Relaxed structures from a DFT study of TiBr4 adsorbed on Si-terminated C54-TiSi2(111) precovered with 8.8 Si per nm²

They can include metastable forms and reference structures, such as a clean host or a free molecule. Learned potentials proposed many of the starting structures, and made any amorphous part.

A slab (Br4Si60Ti25), relaxed in rev-vdW-DF2 with the first 30 atoms held:
89
Lattice="11.8869 0 0 -3.2621 11.4608 0 0 0 27.5" pbc="T T F"
Si 0.07 2.651 6
Si 6.014 2.651 6
Si 2.945 6.471 6
Si 8.889 6.471 6
Si -0.123 10.292 6
Si 5.82 10.292 6
Si 3.042 1.896 6.934
Si 8.986 1.896 6.934
Si -0.026 5.716 6.934
Si 5.917 5.716 6.934
Si 2.849 9.536 6.934
Si 8.792 9.536 6.934
Ti 5.072 0.384 7.256
Ti 11.016 0.384 7.256
Ti 2.004 4.204 7.256
Ti 7.947 4.204 7.256
Ti -1.065 8.024 7.256
Ti 4.879 8.024 7.256
Ti -0.968 3.448 8.19
Ti 4.975 3.448 8.19
Ti 1.907 7.269 8.19
Ti 7.85 7.269 8.19
Ti -1.162 11.089 8.19
Ti 4.782 11.089 8.19
Si 1.062 1.936 8.512
Si 7.005 1.936 8.512
Si 3.937 5.757 8.512
Si 9.88 5.757 8.512
Si 0.868 9.577 8.512
Si 6.812 9.577 8.512
Si 4.019 1.182 9.431
Si 9.962 1.184 9.426
Si 0.948 5.004 9.429
Si 6.889 5.005 9.428
Si -2.121 8.824 9.426
Si 3.823 8.823 9.427
Si 2.915 3.44 9.703
Si 8.858 3.441 9.704
Si -0.153 7.261 9.701
Si 5.789 7.262 9.702
Si 2.725 11.08 9.703
Si 8.663 11.082 9.7
Si -0.041 2.654 10.686
Si 5.902 2.652 10.704
Si 2.835 6.476 10.683
Si 8.78 6.476 10.681
Si -0.233 10.291 10.683
Si 5.707 10.293 10.686
Ti 2.02 1.153 10.985
Ti 7.97 1.156 10.986
Ti -1.044 4.981 10.995
Ti 4.9 4.981 10.994
Ti 1.832 8.803 10.991
Ti 7.772 8.8 10.985
Ti 4.926 0.382 11.934
Ti 10.879 0.385 11.933
Ti 1.857 4.21 11.931
Ti 7.811 4.208 11.933
Ti -1.206 8.022 11.928
Ti 4.738 8.024 11.931
Si 3.896 2.745 12.172
Si 9.868 2.74 12.178
Si 0.858 6.57 12.174
Si 6.801 6.567 12.169
Si -2.212 10.376 12.164
Si 3.728 10.384 12.187
Si 0.968 1.902 13.207
Si 6.927 1.891 13.195
Si 3.829 5.706 13.204
Si 9.767 5.713 13.204
Si 0.763 9.536 13.207
Si 6.702 9.525 13.198
Si 2.857 0.416 13.544
Si 8.815 0.415 13.578
Si -0.202 4.247 13.583
Si 5.743 4.248 13.558
Si 2.675 8.064 13.574
Si 8.62 8.066 13.565
Si 4.818 1.94 14.316
Si 10.749 1.963 14.346
Si 1.73 5.783 14.343
Si 7.667 5.789 14.345
Si -1.341 9.605 14.34
Si 4.612 9.602 14.357
Br 1.706 10.996 16.595
Br 2.742 3.06 16.709
Br 6.797 3.075 16.955
Ti 4.768 1.859 17.14
Br 4.575 1.647 19.486

A slab (Br4Si60Ti25), relaxed in rev-vdW-DF2 with the first 30 atoms held:
89
Lattice="11.8869 0 0 -3.2621 11.4608 0 0 0 27.5" pbc="T T F"
Si 0.07 2.651 6
Si 6.014 2.651 6
Si 2.945 6.471 6
Si 8.889 6.471 6
Si -0.123 10.292 6
Si 5.82 10.292 6
Si 3.042 1.896 6.934
Si 8.986 1.896 6.934
Si -0.026 5.716 6.934
Si 5.917 5.716 6.934
Si 2.849 9.536 6.934
Si 8.792 9.536 6.934
Ti 5.072 0.384 7.256
Ti 11.016 0.384 7.256
Ti 2.004 4.204 7.256
Ti 7.947 4.204 7.256
Ti -1.065 8.024 7.256
Ti 4.879 8.024 7.256
Ti -0.968 3.448 8.19
Ti 4.975 3.448 8.19
Ti 1.907 7.269 8.19
Ti 7.85 7.269 8.19
Ti -1.162 11.089 8.19
Ti 4.782 11.089 8.19
Si 1.062 1.936 8.512
Si 7.005 1.936 8.512
Si 3.937 5.757 8.512
Si 9.88 5.757 8.512
Si 0.868 9.577 8.512
Si 6.812 9.577 8.512
Si 4.018 1.185 9.426
Si 9.959 1.186 9.423
Si 0.951 5.003 9.433
Si 6.893 5.005 9.427
Si -2.12 8.826 9.428
Si 3.819 8.824 9.428
Si 2.919 3.443 9.706
Si 8.857 3.443 9.702
Si -0.153 7.262 9.704
Si 5.788 7.261 9.706
Si 2.722 11.081 9.699
Si 8.664 11.082 9.695
Si -0.041 2.651 10.684
Si 5.904 2.653 10.686
Si 2.831 6.47 10.71
Si 8.778 6.473 10.688
Si -0.229 10.302 10.676
Si 5.709 10.292 10.68
Ti 2.029 1.171 10.991
Ti 7.97 1.156 10.984
Ti -1.045 4.976 10.999
Ti 4.903 4.977 10.992
Ti 1.833 8.803 11
Ti 7.777 8.801 10.996
Ti 4.935 0.381 11.924
Ti 10.87 0.379 11.917
Ti 1.852 4.202 11.938
Ti 7.806 4.204 11.938
Ti -1.212 8.038 11.928
Ti 4.732 8.021 11.939
Si -2.209 10.403 12.148
Si 3.927 2.745 12.188
Si 9.867 2.732 12.162
Si 0.829 6.57 12.179
Si 6.799 6.562 12.184
Si 3.733 10.385 12.173
Si 0.947 1.888 13.214
Si 6.905 1.871 13.191
Si 3.882 5.712 13.224
Si 9.776 5.724 13.207
Si 0.754 9.54 13.203
Si 6.695 9.528 13.197
Si 2.876 0.428 13.567
Si 8.822 0.421 13.574
Si -0.223 4.218 13.558
Si 5.745 4.214 13.588
Si 2.666 8.081 13.581
Si 8.619 8.069 13.59
Si 10.728 1.95 14.338
Si 1.763 5.783 14.319
Si -1.36 9.619 14.306
Si 4.823 1.946 14.356
Si 7.68 5.786 14.354
Si 4.604 9.61 14.35
Br 2.239 3.266 16.188
Br -0.483 7.202 16.273
Ti 0.845 5.21 16.777
Br -0.992 3.903 17.538
Br 2.184 6.078 18.489

A slab (Br4Si60Ti25), relaxed in rev-vdW-DF2 with the first 30 atoms held:
89
Lattice="11.8869 0 0 -3.2621 11.4608 0 0 0 27.5" pbc="T T F"
Si 0.07 2.651 6
Si 6.014 2.651 6
Si 2.945 6.471 6
Si 8.889 6.471 6
Si -0.123 10.292 6
Si 5.82 10.292 6
Si 3.042 1.896 6.934
Si 8.986 1.896 6.934
Si -0.026 5.716 6.934
Si 5.917 5.716 6.934
Si 2.849 9.536 6.934
Si 8.792 9.536 6.934
Ti 5.072 0.384 7.256
Ti 11.016 0.384 7.256
Ti 2.004 4.204 7.256
Ti 7.947 4.204 7.256
Ti -1.065 8.024 7.256
Ti 4.879 8.024 7.256
Ti -0.968 3.448 8.19
Ti 4.975 3.448 8.19
Ti 1.907 7.269 8.19
Ti 7.85 7.269 8.19
Ti -1.162 11.089 8.19
Ti 4.782 11.089 8.19
Si 1.062 1.936 8.512
Si 7.005 1.936 8.512
Si 3.937 5.757 8.512
Si 9.88 5.757 8.512
Si 0.868 9.577 8.512
Si 6.812 9.577 8.512
Si 4.016 1.186 9.423
Si 9.962 1.185 9.426
Si 0.95 5.005 9.428
Si 6.894 5.003 9.433
Si -2.124 8.824 9.428
Si 3.823 8.826 9.428
Si 2.914 3.444 9.702
Si 8.862 3.444 9.706
Si -0.155 7.261 9.707
Si 5.79 7.262 9.704
Si 2.72 11.083 9.695
Si 8.665 11.082 9.699
Si -0.04 2.653 10.685
Si 5.903 2.651 10.684
Si 2.834 6.473 10.688
Si 8.774 6.469 10.71
Si -0.234 10.292 10.68
Si 5.714 10.302 10.675
Ti 2.026 1.156 10.984
Ti 7.972 1.171 10.991
Ti -1.041 4.976 10.992
Ti 4.899 4.976 11
Ti 1.834 8.802 10.996
Ti 7.776 8.802 11
Ti 4.927 0.378 11.918
Ti 10.879 0.381 11.924
Ti 1.863 4.204 11.938
Ti 7.796 4.202 11.939
Ti -1.212 8.02 11.94
Ti 4.731 8.038 11.928
Si 3.734 10.403 12.148
Si 3.924 2.732 12.163
Si 9.871 2.744 12.188
Si 0.855 6.562 12.185
Si 6.772 6.569 12.18
Si -2.21 10.384 12.173
Si 0.961 1.872 13.191
Si 6.891 1.887 13.214
Si 3.833 5.723 13.208
Si 9.827 5.711 13.225
Si 0.751 9.526 13.197
Si 6.698 9.541 13.204
Si 2.878 0.42 13.573
Si 8.82 0.429 13.567
Si -0.197 4.214 13.589
Si 5.721 4.219 13.562
Si 2.676 8.069 13.591
Si 8.609 8.08 13.581
Si 4.784 1.948 14.337
Si 7.708 5.783 14.319
Si 4.583 9.619 14.306
Si 10.767 1.946 14.356
Si 1.737 5.786 14.355
Si -1.34 9.609 14.351
Br 8.179 3.259 16.186
Br 5.46 7.199 16.27
Ti 6.785 5.203 16.772
Br 4.946 3.899 17.534
Br 8.121 6.067 18.49

A slab (Br4Si60Ti25), relaxed in rev-vdW-DF2 with the first 30 atoms held:
89
Lattice="11.8869 0 0 -3.2621 11.4608 0 0 0 27.5" pbc="T T F"
Si 0.07 2.651 6
Si 6.014 2.651 6
Si 2.945 6.471 6
Si 8.889 6.471 6
Si -0.123 10.292 6
Si 5.82 10.292 6
Si 3.042 1.896 6.934
Si 8.986 1.896 6.934
Si -0.026 5.716 6.934
Si 5.917 5.716 6.934
Si 2.849 9.536 6.934
Si 8.792 9.536 6.934
Ti 5.072 0.384 7.256
Ti 11.016 0.384 7.256
Ti 2.004 4.204 7.256
Ti 7.947 4.204 7.256
Ti -1.065 8.024 7.256
Ti 4.879 8.024 7.256
Ti -0.968 3.448 8.19
Ti 4.975 3.448 8.19
Ti 1.907 7.269 8.19
Ti 7.85 7.269 8.19
Ti -1.162 11.089 8.19
Ti 4.782 11.089 8.19
Si 1.062 1.936 8.512
Si 7.005 1.936 8.512
Si 3.937 5.757 8.512
Si 9.88 5.757 8.512
Si 0.868 9.577 8.512
Si 6.812 9.577 8.512
Si 4.019 1.182 9.427
Si 9.96 1.183 9.426
Si 0.952 5.003 9.434
Si 6.894 5.005 9.426
Si -2.12 8.825 9.429
Si 3.82 8.825 9.431
Si 2.92 3.44 9.704
Si 8.858 3.441 9.697
Si -0.151 7.261 9.705
Si 5.791 7.26 9.704
Si 2.722 11.082 9.705
Si 8.666 11.082 9.702
Si -0.042 2.65 10.678
Si 5.902 2.653 10.685
Si 2.828 6.471 10.715
Si 8.776 6.474 10.687
Si -0.231 10.298 10.682
Si 5.71 10.296 10.678
Ti 2.026 1.167 10.985
Ti 7.967 1.162 10.985
Ti -1.049 4.973 10.988
Ti 4.9 4.978 10.987
Ti 1.833 8.803 11.005
Ti 7.775 8.803 10.998
Ti 4.929 0.382 11.935
Ti 10.872 0.38 11.929
Ti 1.856 4.196 11.946
Ti 7.812 4.204 11.924
Ti -1.214 8.033 11.928
Ti 4.741 8.033 11.926
Si 3.924 2.743 12.183
Si 9.867 2.734 12.164
Si 0.817 6.561 12.183
Si 6.796 6.561 12.182
Si -2.206 10.397 12.169
Si 3.739 10.394 12.175
Si 0.952 1.888 13.201
Si 6.898 1.89 13.201
Si 9.778 5.721 13.205
Si 3.881 5.751 13.2
Si 0.747 9.525 13.202
Si 6.692 9.525 13.203
Si 2.863 0.422 13.576
Si 8.803 0.418 13.568
Si -0.224 4.223 13.552
Si 5.751 4.232 13.557
Si 2.693 8.098 13.574
Si 8.615 8.069 13.582
Si 10.739 1.958 14.336
Si 1.75 5.752 14.319
Si 7.675 5.779 14.347
Si -1.342 9.591 14.346
Si 4.804 1.97 14.354
Si 4.604 9.607 14.366
Br -0.584 6.988 16.164
Br 4.237 6.648 16.372
Ti 1.819 6.973 16.725
Br 1.939 9.299 17.226
Br 1.64 5.622 18.632
